Relaxed point defects in CaNb2O4 (Pbcn)

Each is one defect in a periodic cell, named by the atoms that it adds and removes. Nearby atoms may have rearranged, and its site needn't be the most stable one. Unless it was free, the lattice is the bulk crystal's, which may come from another functional.

One interstitial Nb atom (Ca16Nb33O64, charge +3, atomic moments summing to 1.8 μB), loosely relaxed in r2SCAN:
113
Lattice="0 -11.687 0 0 -5.8435 10.1815 -11.8403 0 0" pbc="T T T"
O -1.676 -9.449 0.34
O -4.212 -6.513 0.333
O -1.595 -6.515 0.31
O -1.67 -3.612 0.329
O -4.228 -0.679 0.338
O -4.304 -9.442 0.36
O -4.28 -3.587 0.406
O -1.588 -0.677 0.36
Nb -8.9 -9.522 0.491
Nb -8.89 -6.601 0.492
Nb -8.873 -3.686 0.499
Nb -8.925 -0.762 0.509
Ca -5.919 -7.569 1.181
Ca -11.832 -4.78 1.239
Ca -0.012 -10.614 1.288
Ca -5.912 -1.713 1.35
Nb -2.948 -12.407 2.043
Nb -2.964 -9.491 2.037
Nb -2.918 -6.569 2.026
Nb -2.934 -3.641 2.048
O -7.55 -9.47 2.136
O -10.255 -12.39 2.216
O -7.639 -12.397 2.203
O -10.16 -9.488 2.214
O -10.244 -6.558 2.178
O -7.611 -6.56 2.198
O -10.166 -3.647 2.193
O -7.534 -3.631 2.175
O -4.262 -10.97 2.869
O -1.617 -10.984 2.924
O -1.684 -8.06 2.896
O -4.319 -8.03 2.865
O -4.195 -5.14 2.865
O -1.571 -5.142 2.894
O -4.315 -2.23 2.894
O -1.695 -2.189 2.918
Nb -8.879 -10.963 3.046
Nb -8.875 -8.04 3.038
Nb -8.903 -5.126 3.041
Nb -8.885 -2.211 3.045
Ca -5.899 -9.634 3.601
Ca -5.926 -4.1 3.72
Ca -11.827 -6.948 3.824
Ca -0.01 -12.785 3.865
Nb -3.014 -13.861 4.586
Nb -2.994 -10.945 4.577
Nb -2.982 -8.015 4.579
Nb -2.924 -5.099 4.58
O -7.511 -13.965 4.708
O -7.496 -8.072 4.722
O -10.243 -5.179 4.738
O -7.605 -5.167 4.742
O -10.148 -13.921 4.757
O -10.195 -11.009 4.759
O -7.443 -11.002 4.758
O -10.141 -8.101 4.755
O -1.724 -9.476 5.43
O -4.218 -6.524 5.412
O -1.596 -6.542 5.44
O -4.327 -3.662 5.412
O -1.697 -3.59 5.434
O -4.433 -12.362 5.453
O -1.673 -12.369 5.456
O -4.434 -9.487 5.464
Nb -8.851 -12.466 5.572
Nb -8.822 -9.52 5.581
Nb -8.888 -6.607 5.588
Nb -8.873 -3.695 5.583
Nb -5.912 -11.016 6.336
Ca -0.005 -4.734 6.348
Ca -5.933 -14.005 6.368
Ca -11.836 -10.536 6.36
Ca -5.906 -7.561 6.357
Nb -2.973 -15.343 7.136
Nb -3.024 -12.412 7.137
Nb -2.989 -9.471 7.137
Nb -2.941 -6.566 7.131
O -7.45 -12.405 7.228
O -7.518 -15.383 7.307
O -10.146 -15.323 7.289
O -10.182 -12.399 7.265
O -10.088 -9.512 7.285
O -7.35 -9.541 7.263
O -10.23 -6.585 7.276
O -7.61 -6.559 7.308
O -4.402 -10.91 7.949
O -4.342 -13.931 8.013
O -1.718 -13.869 7.955
O -1.651 -10.981 7.96
O -1.682 -8.058 7.97
O -4.324 -8.038 7.998
O -4.23 -5.132 7.977
O -1.594 -5.133 7.983
Nb -8.837 -13.899 8.13
Nb -8.836 -10.991 8.141
Nb -8.84 -8.055 8.146
Nb -8.911 -5.139 8.141
Ca -11.827 -12.795 8.863
Ca -11.832 -6.935 8.908
Ca -5.924 -15.792 9.012
Ca -5.945 -9.644 9.163
Nb -2.933 -16.776 9.679
Nb -2.966 -13.859 9.673
Nb -2.963 -10.915 9.674
Nb -2.954 -8.001 9.684
O -10.269 -16.861 9.825
O -7.523 -13.951 9.823
O -10.149 -13.913 9.806
O -10.219 -11.016 9.793
O -10.154 -8.1 9.815
O -7.639 -16.865 9.856
O -7.571 -11.011 9.851
O -7.516 -8.059 9.863

One interstitial Nb atom (Ca16Nb33O64, charge +5), loosely relaxed in r2SCAN:
113
Lattice="0 -11.687 0 0 -5.8435 10.1815 -11.8403 0 0" pbc="T T T"
O -1.679 -9.466 0.338
O -4.191 -6.53 0.329
O -1.596 -6.524 0.288
O -1.679 -3.628 0.311
O -4.217 -0.692 0.331
O -4.289 -9.456 0.354
O -4.273 -3.602 0.407
O -1.597 -0.693 0.356
Nb -8.911 -9.504 0.494
Nb -8.885 -6.583 0.5
Nb -8.87 -3.672 0.508
Nb -8.934 -0.747 0.519
Ca -5.923 -7.529 1.166
Ca -11.826 -4.776 1.229
Ca -0.014 -10.625 1.307
Ca -5.912 -1.686 1.37
Nb -2.951 -12.421 2.036
Nb -2.967 -9.508 2.029
Nb -2.903 -6.586 2.016
Nb -2.927 -3.652 2.041
O -7.568 -9.455 2.129
O -10.243 -12.375 2.247
O -7.647 -12.381 2.208
O -10.155 -9.481 2.224
O -10.239 -6.544 2.18
O -7.621 -6.544 2.207
O -10.159 -3.629 2.199
O -7.549 -3.619 2.183
O -4.311 -8.027 2.844
O -4.276 -10.985 2.853
O -1.646 -10.995 2.938
O -1.696 -8.082 2.905
O -4.176 -5.156 2.852
O -1.568 -5.155 2.884
O -4.31 -2.248 2.885
O -1.704 -2.193 2.922
Nb -8.88 -8.026 3.043
Nb -8.911 -5.109 3.047
Nb -8.865 -10.938 3.056
Nb -8.879 -2.195 3.055
Ca -5.893 -9.591 3.546
Ca -5.921 -4.131 3.693
Ca -11.832 -6.951 3.821
Ca -0.014 -12.8 3.888
Nb -3.03 -13.879 4.584
Nb -3.044 -10.964 4.58
Nb -3.008 -8.03 4.571
Nb -2.917 -5.121 4.571
O -7.498 -13.964 4.705
O -7.499 -8.048 4.72
O -10.238 -5.159 4.746
O -7.616 -5.154 4.747
O -10.11 -13.883 4.776
O -10.148 -10.997 4.787
O -7.357 -10.959 4.764
O -10.136 -8.094 4.765
O -1.718 -12.374 5.447
O -1.782 -9.502 5.427
O -1.613 -6.572 5.434
O -4.219 -6.531 5.401
O -4.316 -3.698 5.397
O -1.706 -3.598 5.425
O -4.477 -12.408 5.455
O -4.517 -9.513 5.459
Nb -8.784 -12.438 5.587
Nb -8.798 -9.498 5.588
Nb -8.892 -6.591 5.595
Nb -8.865 -3.68 5.587
Ca -5.919 -14.076 6.353
Nb -5.916 -11.056 6.363
Ca 0 -10.474 6.358
Ca -5.92 -7.539 6.359
Ca 0 -4.716 6.359
Nb -2.973 -15.362 7.128
Nb -3.052 -12.436 7.132
Nb -3.042 -9.496 7.129
Nb -2.948 -6.584 7.123
O -7.522 -15.388 7.318
O -10.13 -15.293 7.292
O -10.117 -12.383 7.271
O -7.359 -12.405 7.263
O -10.054 -9.511 7.294
O -7.324 -9.511 7.26
O -10.223 -6.579 7.285
O -7.622 -6.536 7.317
O -1.727 -13.881 7.944
O -1.692 -10.992 7.933
O -4.342 -13.959 8.014
O -4.48 -10.956 7.96
O -1.706 -8.089 7.954
O -4.337 -8.042 7.999
O -1.6 -5.154 7.972
O -4.223 -5.147 7.971
Nb -8.807 -13.883 8.136
Nb -8.793 -10.971 8.143
Nb -8.831 -8.032 8.15
Nb -8.92 -5.122 8.149
Ca -11.821 -12.802 8.833
Ca -0.004 -6.955 8.899
Ca -5.919 -15.812 9.024
Ca -5.946 -9.588 9.172
Nb -2.927 -16.791 9.671
Nb -2.959 -13.876 9.666
Nb -2.972 -10.931 9.665
Nb -2.959 -8.017 9.677
O -10.271 -16.848 9.833
O -10.131 -13.887 9.795
O -7.527 -13.945 9.834
O -10.192 -10.999 9.783
O -10.145 -8.091 9.816
O -7.659 -16.852 9.865
O -7.559 -10.99 9.868
O -7.525 -8.034 9.877

One interstitial Nb atom (Ca16Nb33O64, charge -1), loosely relaxed in r2SCAN:
113
Lattice="0 -11.687 0 0 -5.8435 10.1815 -11.8403 0 0" pbc="T T T"
O -1.645 -9.528 0.315
O -4.249 -6.616 0.336
O -1.697 -3.684 0.322
O -4.218 -0.759 0.328
O -1.576 -0.766 0.329
O -4.3 -9.531 0.354
O -1.605 -6.597 0.354
O -4.315 -3.664 0.366
Nb -8.826 -9.444 0.527
Nb -8.867 -6.512 0.51
Nb -8.867 -3.592 0.52
Nb -8.877 -0.678 0.509
Ca -11.8 -4.645 1.246
Ca -11.761 -10.578 1.316
Ca -5.944 -7.664 1.324
Ca -5.935 -1.822 1.279
Nb -2.913 -12.496 2.017
Nb -2.916 -9.571 2.02
Nb -2.944 -6.644 2.029
Nb -2.981 -3.721 2.027
O -10.223 -12.336 2.168
O -7.576 -12.34 2.18
O -10.107 -9.397 2.233
O -7.453 -9.393 2.179
O -10.215 -6.44 2.155
O -7.558 -6.433 2.181
O -10.164 -3.544 2.219
O -7.477 -3.547 2.184
O -1.6 -5.165 2.848
O -4.169 -11.065 2.857
O -1.555 -11.072 2.876
O -4.268 -8.146 2.887
O -1.634 -8.12 2.855
O -4.239 -5.21 2.886
O -4.311 -2.278 2.886
O -1.677 -2.312 2.858
Nb -8.865 -5.018 3.046
Nb -8.843 -2.127 3.047
Nb -8.86 -10.913 3.076
Nb -8.807 -7.921 3.065
Ca -0.085 -6.726 3.637
Ca -11.824 -12.861 3.729
Ca -5.779 -9.866 3.671
Ca -5.892 -3.997 3.791
Nb -2.957 -13.946 4.576
O -10.508 -11.177 4.603
O -7.343 -11.23 4.605
Nb -2.901 -11.024 4.577
Nb -2.895 -8.109 4.582
O -10.296 -7.676 4.577
O -7.274 -7.72 4.627
Nb -2.926 -5.164 4.574
O -10.15 -13.88 4.741
O -7.5 -13.889 4.735
O -10.221 -5.028 4.728
O -7.576 -5.03 4.759
O -4.21 -12.457 5.41
O -1.587 -12.5 5.433
O -4.245 -9.539 5.408
O -4.161 -6.621 5.407
O -1.549 -6.584 5.425
O -4.305 -3.689 5.434
O -1.662 -3.691 5.423
O -1.621 -9.578 5.453
Nb -8.9 -12.362 5.565
Nb -7.817 -9.503 5.603
Nb -10.039 -9.372 5.582
Nb -8.862 -6.486 5.573
Nb -8.858 -3.587 5.595
Ca -5.964 -13.435 6.352
Ca -11.783 -4.768 6.385
Ca -0.128 -11.017 6.452
Ca -5.875 -7.446 6.477
Nb -2.959 -15.414 7.12
Nb -2.961 -12.509 7.129
Nb -2.951 -9.578 7.119
Nb -2.901 -6.648 7.115
O -10.153 -15.237 7.309
O -7.502 -15.234 7.29
O -10.264 -12.373 7.324
O -7.608 -12.289 7.294
O -10.262 -6.458 7.281
O -7.629 -6.471 7.328
O -10.475 -9.431 7.607
O -7.374 -9.338 7.583
O -4.333 -13.987 7.972
O -1.669 -13.963 7.977
O -4.243 -11.06 7.96
O -1.634 -11.087 8.041
O -4.283 -8.126 7.97
O -1.674 -8.14 7.975
O -4.236 -5.22 7.954
O -1.574 -5.206 7.979
Nb -8.848 -13.797 8.145
Nb -8.939 -10.856 8.161
Nb -8.914 -7.984 8.165
Nb -8.895 -5.039 8.151
Ca -5.895 -15.676 8.881
Ca -11.838 -7.009 8.863
Ca -11.829 -12.858 8.988
Ca -5.862 -9.946 8.986
Nb -2.928 -16.856 9.663
Nb -2.968 -13.938 9.672
Nb -2.964 -11.017 9.681
Nb -2.962 -8.084 9.663
O -10.224 -16.759 9.846
O -7.582 -16.769 9.836
O -7.481 -13.851 9.826
O -10.115 -13.867 9.87
O -10.252 -10.961 9.87
O -7.616 -10.922 9.857
O -10.17 -7.99 9.903
O -7.53 -7.995 9.86

One interstitial Nb atom (Ca16Nb33O64, charge -3), loosely relaxed in r2SCAN:
113
Lattice="0 -11.687 0 0 -5.8435 10.1815 -11.8403 0 0" pbc="T T T"
O -1.611 -9.561 0.331
O -4.208 -6.678 0.341
O -4.289 -9.603 0.359
O -1.544 -6.665 0.375
O -1.626 -3.776 0.357
O -4.297 -3.714 0.374
O -4.178 -0.812 0.351
O -1.466 -0.789 0.354
Nb -8.889 -9.379 0.495
Nb -8.884 -6.466 0.504
Nb -8.839 -3.551 0.51
Nb -8.844 -0.627 0.515
Ca -11.783 -10.622 1.266
Ca -5.943 -7.563 1.337
Ca -11.782 -4.755 1.348
Ca -5.862 -1.859 1.306
Nb -2.811 -12.599 2.002
Nb -2.904 -9.664 2.035
Nb -2.932 -3.809 2.047
Nb -2.923 -6.731 2.058
O -10.204 -12.295 2.195
O -7.515 -12.235 2.221
O -10.198 -9.348 2.194
O -7.59 -9.303 2.16
O -10.269 -6.414 2.199
O -7.616 -6.426 2.23
O -10.137 -3.491 2.207
O -7.472 -3.518 2.207
O -4.304 -8.214 2.725
O -4.111 -11.244 2.785
O -1.42 -11.128 2.829
O -4.24 -5.286 2.885
O -1.56 -5.291 2.903
O -4.276 -2.365 2.907
O -1.573 -2.423 2.895
O -1.724 -8.229 2.987
Nb -8.913 -10.823 3.056
Nb -8.923 -7.892 3.067
Nb -8.894 -4.982 3.065
Nb -8.816 -2.065 3.06
Ca -5.918 -10.216 3.244
Ca -0.015 -12.789 3.783
Ca -0.127 -7.011 3.8
Ca -5.842 -4.057 3.797
Nb -2.829 -11.166 4.523
Nb -2.916 -14.026 4.589
Nb -2.925 -5.251 4.593
O -10.114 -13.78 4.75
O -7.47 -13.81 4.747
O -10.239 -10.898 4.746
O -7.603 -10.829 4.724
Nb -3.185 -8.324 4.689
O -10.248 -4.997 4.735
O -10.213 -7.944 4.771
O -7.672 -7.869 4.766
O -7.605 -5.032 4.762
O -5.348 -8.918 4.877
O -1.645 -3.759 5.436
O -4.247 -12.605 5.487
O -1.482 -12.57 5.521
O -1.673 -9.584 5.463
O -4.215 -6.601 5.482
O -1.547 -6.636 5.47
O -4.318 -3.744 5.459
Nb -8.849 -12.303 5.593
Nb -8.89 -9.373 5.593
Nb -8.94 -6.452 5.605
Nb -8.858 -3.541 5.605
Nb -4.838 -10.475 5.939
Ca -5.935 -13.64 6.448
Ca -11.82 -10.593 6.396
Ca -5.947 -7.538 6.428
Ca -11.805 -4.775 6.39
Nb -2.936 -15.477 7.139
Nb -2.882 -12.577 7.148
Nb -2.924 -9.587 7.249
Nb -2.887 -6.684 7.152
O -10.162 -15.189 7.301
O -7.493 -15.218 7.31
O -10.213 -12.281 7.285
O -7.545 -12.277 7.289
O -10.166 -9.371 7.31
O -7.539 -9.342 7.293
O -10.25 -6.417 7.304
O -7.64 -6.416 7.309
O -4.289 -14.054 8.008
O -1.624 -14.051 7.997
O -4.301 -11.229 8.034
O -1.519 -11.16 8.01
O -1.546 -8.083 8.017
O -4.221 -5.255 7.996
O -1.521 -5.218 7.998
Nb -8.844 -13.754 8.144
Nb -8.869 -10.84 8.144
O -4.256 -8.086 8.103
Nb -8.869 -7.92 8.154
Nb -8.891 -4.983 8.159
Ca -5.834 -15.73 8.914
Ca -0.026 -12.782 8.866
Ca -5.84 -9.788 8.858
Ca -11.818 -6.883 8.892
Nb -2.885 -16.904 9.682
Nb -2.926 -13.998 9.697
Nb -2.92 -11.073 9.705
Nb -2.88 -8.122 9.708
O -10.221 -16.738 9.824
O -10.152 -13.785 9.828
O -7.506 -13.804 9.844
O -10.226 -10.878 9.83
O -7.57 -10.872 9.846
O -7.474 -7.963 9.832
O -7.585 -16.701 9.856
O -10.123 -7.95 9.868

One interstitial Nb atom (Ca16Nb33O64, charge +2, atomic moments summing to 2.6 μB), loosely relaxed in r2SCAN:
113
Lattice="0 -11.687 0 0 -5.8435 10.1815 -11.8403 0 0" pbc="T T T"
O -4.212 -6.531 0.346
O -1.583 -6.531 0.342
O -1.671 -3.619 0.345
O -4.232 -0.694 0.349
O -4.312 -9.454 0.37
O -1.673 -9.465 0.354
O -4.295 -3.603 0.402
O -1.588 -0.691 0.369
Nb -8.892 -9.51 0.48
Nb -8.889 -6.588 0.481
Nb -8.874 -3.672 0.486
Nb -8.914 -0.749 0.493
Ca -5.918 -7.597 1.201
Ca -11.833 -4.775 1.25
Ca -0.008 -10.621 1.285
Ca -5.916 -1.755 1.332
Nb -2.964 -9.504 2.049
Nb -2.924 -6.583 2.042
Nb -2.949 -12.421 2.054
O -7.545 -9.457 2.135
Nb -2.945 -3.654 2.056
O -10.254 -12.385 2.195
O -7.627 -12.386 2.191
O -10.165 -9.475 2.191
O -10.249 -6.544 2.167
O -7.608 -6.549 2.187
O -10.164 -3.632 2.184
O -7.526 -3.62 2.166
O -4.253 -10.984 2.889
O -1.607 -10.996 2.926
O -4.324 -8.051 2.884
O -1.681 -8.071 2.906
O -4.207 -5.152 2.88
O -1.575 -5.152 2.905
O -4.32 -2.237 2.909
O -1.69 -2.207 2.918
Nb -8.89 -10.95 3.029
Nb -8.881 -8.028 3.027
Nb -8.901 -5.113 3.03
Nb -8.879 -2.196 3.034
Ca -5.908 -9.679 3.629
Ca -5.923 -4.078 3.733
Ca -0.007 -12.783 3.842
Ca -11.839 -6.926 3.814
Nb -2.996 -13.875 4.602
Nb -2.972 -10.958 4.594
Nb -2.975 -8.027 4.592
Nb -2.931 -5.111 4.591
O -10.151 -13.912 4.741
O -7.509 -13.946 4.701
O -10.225 -11.002 4.733
O -7.517 -10.963 4.747
O -10.163 -8.074 4.734
O -7.514 -8.065 4.717
O -10.249 -5.159 4.725
O -7.604 -5.155 4.732
O -1.705 -9.481 5.44
O -4.224 -6.541 5.427
O -4.328 -3.662 5.428
O -1.688 -3.614 5.44
O -4.352 -12.379 5.493
O -1.633 -12.383 5.461
O -4.398 -9.499 5.472
O -1.593 -6.549 5.45
Nb -8.866 -12.446 5.56
Nb -8.87 -9.499 5.565
Nb -8.897 -6.592 5.576
Nb -8.871 -3.678 5.572
Ca -5.919 -13.933 6.36
Nb -5.919 -10.978 6.36
Ca 0 -10.579 6.357
Ca -5.918 -7.597 6.358
Ca 0.001 -4.745 6.358
Nb -2.965 -15.355 7.144
Nb -2.942 -6.581 7.142
O -7.485 -12.384 7.224
Nb -2.971 -12.435 7.157
O -7.443 -9.505 7.248
Nb -2.968 -9.489 7.151
O -7.511 -15.357 7.29
O -10.147 -15.31 7.278
O -10.203 -12.392 7.256
O -10.131 -9.491 7.279
O -10.244 -6.558 7.268
O -7.615 -6.551 7.291
O -4.326 -13.936 8.017
O -1.687 -13.903 7.977
O -4.319 -10.955 7.971
O -1.613 -10.992 7.987
O -4.322 -8.057 8.003
O -1.677 -8.064 7.985
O -1.589 -5.15 7.995
O -4.232 -5.144 7.987
Nb -8.842 -13.884 8.118
Nb -8.866 -10.97 8.127
Nb -8.863 -8.037 8.129
Nb -8.906 -5.122 8.129
Ca -11.828 -12.783 8.88
Ca -11.837 -6.927 8.907
Ca -5.917 -15.766 8.989
Ca -5.932 -9.681 9.09
Nb -2.936 -16.789 9.69
Nb -2.959 -13.87 9.687
Nb -2.948 -10.938 9.691
Nb -2.958 -8.016 9.693
O -10.265 -16.846 9.814
O -7.629 -16.849 9.839
O -10.148 -13.905 9.8
O -7.517 -13.934 9.811
O -10.232 -11.005 9.793
O -7.583 -10.994 9.83
O -10.159 -8.082 9.814
O -7.513 -8.06 9.836

One interstitial O atom (Ca16Nb32O65, charge -2), loosely relaxed in r2SCAN:
113
Lattice="0 -11.687 0 0 -5.8435 10.1815 -11.8403 0 0" pbc="T T T"
O -4.346 -9.462 0.329
O -1.684 -9.478 0.307
O -4.263 -6.57 0.33
O -4.342 -3.64 0.296
O -1.688 -3.632 0.341
O -4.258 -0.725 0.336
O -1.61 -0.7 0.34
O -1.597 -6.545 0.377
Nb -8.843 -9.528 0.51
Nb -8.896 -6.603 0.511
Nb -8.895 -3.672 0.517
Nb -8.879 -0.748 0.501
Ca -11.823 -10.554 1.23
Ca -5.927 -1.947 1.202
Ca -5.908 -7.789 1.331
Ca -0.019 -4.715 1.305
Nb -2.943 -12.433 2.026
Nb -2.943 -9.503 2.02
Nb -2.96 -6.578 2.034
Nb -2.994 -3.673 2.026
O -10.238 -12.399 2.16
O -7.578 -12.425 2.205
O -10.148 -9.488 2.197
O -7.495 -9.493 2.239
O -10.227 -6.555 2.196
O -7.581 -6.578 2.201
O -10.154 -3.645 2.23
O -7.494 -3.628 2.208
O -1.525 -11.009 2.83
O -1.617 -8.043 2.814
O -1.652 -2.254 2.828
O -4.176 -10.967 2.924
O -4.263 -8.081 2.913
O -4.264 -5.129 2.912
O -1.6 -5.148 2.887
O -4.32 -2.223 2.9
Nb -8.904 -10.984 3.041
Nb -8.861 -8.058 3.055
Nb -8.862 -5.127 3.054
Nb -8.863 -2.202 3.061
Ca -11.82 -12.789 3.736
Ca -11.813 -6.907 3.796
Ca -5.92 -3.888 3.966
Ca -5.893 -9.979 4.097
Nb -2.789 -10.935 4.545
Nb -2.893 -13.9 4.556
Nb -2.837 -8.01 4.557
Nb -2.935 -5.119 4.581
O -10.205 -13.958 4.73
O -10.316 -11.03 4.69
O -10.186 -8.071 4.726
O -10.244 -5.172 4.721
O -7.551 -13.885 4.801
O -7.725 -11.069 4.75
O -7.56 -8.125 4.763
O -7.594 -5.15 4.765
O -4.034 -9.426 5.336
O -4.037 -12.386 5.354
O -1.476 -12.424 5.41
O -1.525 -9.444 5.411
O -4.199 -6.613 5.43
O -1.535 -6.515 5.445
O -1.634 -3.655 5.415
O -4.237 -3.634 5.431
Nb -9.001 -12.467 5.609
Nb -8.965 -9.531 5.607
Nb -8.902 -6.608 5.595
Nb -8.89 -3.677 5.601
Ca -5.92 -12.419 6.355
Ca 0 -10.732 6.357
O -5.918 -10.282 6.36
Ca -5.917 -7.938 6.36
Ca 0 -4.811 6.358
Nb -2.948 -15.353 7.116
Nb -2.837 -12.455 7.109
Nb -2.87 -9.519 7.11
Nb -2.935 -6.595 7.124
O -10.202 -15.353 7.304
O -7.603 -15.333 7.287
O -10.362 -12.434 7.307
O -10.311 -9.456 7.307
O -7.639 -6.624 7.289
O -10.302 -6.525 7.272
O -7.8 -12.397 7.364
O -7.806 -9.439 7.384
O -4.286 -13.875 7.918
O -1.635 -13.947 7.99
O -4.11 -11.057 7.97
O -1.52 -11.021 8.029
O -4.275 -8.115 7.956
O -1.65 -8.059 7.993
O -1.594 -5.161 7.999
O -4.243 -5.14 7.955
Nb -8.902 -5.131 8.139
Nb -8.945 -13.912 8.164
Nb -9.049 -10.948 8.176
Nb -9.002 -8.022 8.162
Ca -5.947 -9.985 8.622
Ca -5.92 -15.574 8.756
Ca -0.021 -6.904 8.927
Ca -0.016 -12.789 8.985
Nb -2.976 -16.802 9.667
Nb -2.976 -13.877 9.661
Nb -2.932 -10.971 9.679
Nb -2.976 -8.045 9.664
O -10.239 -16.845 9.834
O -7.574 -16.827 9.807
O -7.517 -13.919 9.818
O -7.661 -10.978 9.797
O -7.576 -8.092 9.805
O -10.188 -13.952 9.892
O -10.314 -11.02 9.89
O -10.222 -8.056 9.903

Ca in place of one Nb atom (Ca17Nb31O64, charge -1, atomic moments summing to 1.6 μB), loosely relaxed in r2SCAN:
112
Lattice="0 -11.687 0 0 -5.8435 10.1815 -11.8403 0 0" pbc="T T T"
O -4.323 -9.454 0.36
O -1.674 -9.467 0.356
O -4.237 -6.541 0.352
O -1.593 -6.531 0.366
O -4.326 -3.612 0.362
O -1.681 -3.618 0.352
O -4.239 -0.696 0.352
O -1.598 -0.69 0.362
Nb -8.86 -9.462 0.454
Nb -8.89 -6.57 0.472
Nb -8.878 -3.677 0.485
Nb -8.906 -0.791 0.475
Ca -11.799 -10.593 1.293
Ca -5.931 -7.687 1.275
Ca -0.001 -4.764 1.27
Ca -5.919 -1.87 1.251
O -10.293 -12.477 2.104
O -7.611 -12.498 2.109
Nb -2.948 -12.418 2.054
Nb -2.968 -9.498 2.052
O -10.169 -9.347 2.107
O -7.454 -9.329 2.121
Nb -2.953 -6.574 2.054
Nb -2.966 -3.651 2.056
O -10.252 -6.518 2.168
O -7.592 -6.511 2.173
O -10.172 -3.648 2.187
O -7.512 -3.641 2.171
O -4.237 -10.976 2.899
O -1.596 -10.984 2.909
O -4.321 -8.063 2.907
O -1.683 -8.055 2.899
O -4.24 -5.129 2.901
O -1.594 -5.146 2.911
O -4.321 -2.223 2.911
O -1.676 -2.206 2.903
Ca -8.895 -10.944 3.043
Nb -8.855 -7.982 2.989
Nb -8.892 -5.101 3.03
Nb -8.878 -2.205 3.037
Ca -11.792 -12.749 3.814
Ca -5.969 -9.882 3.814
Ca -11.824 -6.95 3.813
Ca -5.934 -3.992 3.821
Nb -2.963 -13.862 4.6
Nb -2.951 -10.941 4.6
Nb -2.974 -8.021 4.598
Nb -2.95 -5.099 4.6
O -7.502 -13.943 4.729
O -10.139 -8.093 4.712
O -7.521 -8.094 4.721
O -10.251 -5.173 4.724
O -7.595 -5.162 4.733
O -10.167 -13.943 4.751
O -10.272 -11.01 4.85
O -7.572 -10.976 4.876
O -4.236 -12.386 5.442
O -4.333 -9.453 5.447
O -1.683 -9.46 5.445
O -4.243 -6.54 5.445
O -1.678 -3.622 5.445
O -1.594 -12.373 5.454
O -1.591 -6.534 5.45
O -4.324 -3.608 5.452
Nb -8.889 -12.455 5.596
Nb -8.872 -9.534 5.634
Nb -8.889 -6.601 5.573
Nb -8.866 -3.677 5.577
Ca -5.925 -7.698 6.348
Ca -5.93 -13.512 6.354
Ca -0.007 -10.604 6.385
Ca -11.833 -4.766 6.354
Nb -2.968 -15.341 7.143
Nb -2.951 -12.42 7.144
Nb -2.973 -9.497 7.143
Nb -2.951 -6.575 7.143
O -10.157 -15.328 7.279
O -7.506 -15.317 7.268
O -10.256 -12.398 7.291
O -7.591 -12.403 7.304
O -10.166 -9.474 7.305
O -7.513 -9.459 7.292
O -7.598 -6.556 7.273
O -10.254 -6.546 7.259
O -4.325 -13.911 7.998
O -1.68 -13.9 7.989
O -4.241 -10.981 7.989
O -1.602 -10.989 8.009
O -4.33 -8.066 7.999
O -1.679 -8.055 7.989
O -4.238 -5.133 7.991
O -1.591 -5.146 7.998
Nb -8.868 -13.874 8.115
Nb -8.892 -10.964 8.136
Nb -8.873 -8.034 8.124
Nb -8.889 -5.119 8.124
Ca -5.93 -15.693 8.915
Ca -11.838 -12.765 8.911
Ca -5.926 -9.854 8.908
Ca -11.833 -6.912 8.922
Nb -2.947 -16.786 9.692
Nb -2.967 -13.865 9.691
Nb -2.952 -10.943 9.692
Nb -2.97 -8.019 9.69
O -10.245 -16.839 9.807
O -7.612 -16.834 9.829
O -10.157 -13.896 9.802
O -7.498 -13.898 9.785
O -10.267 -11 9.81
O -7.59 -10.987 9.825
O -10.174 -8.096 9.8
O -7.512 -8.099 9.797
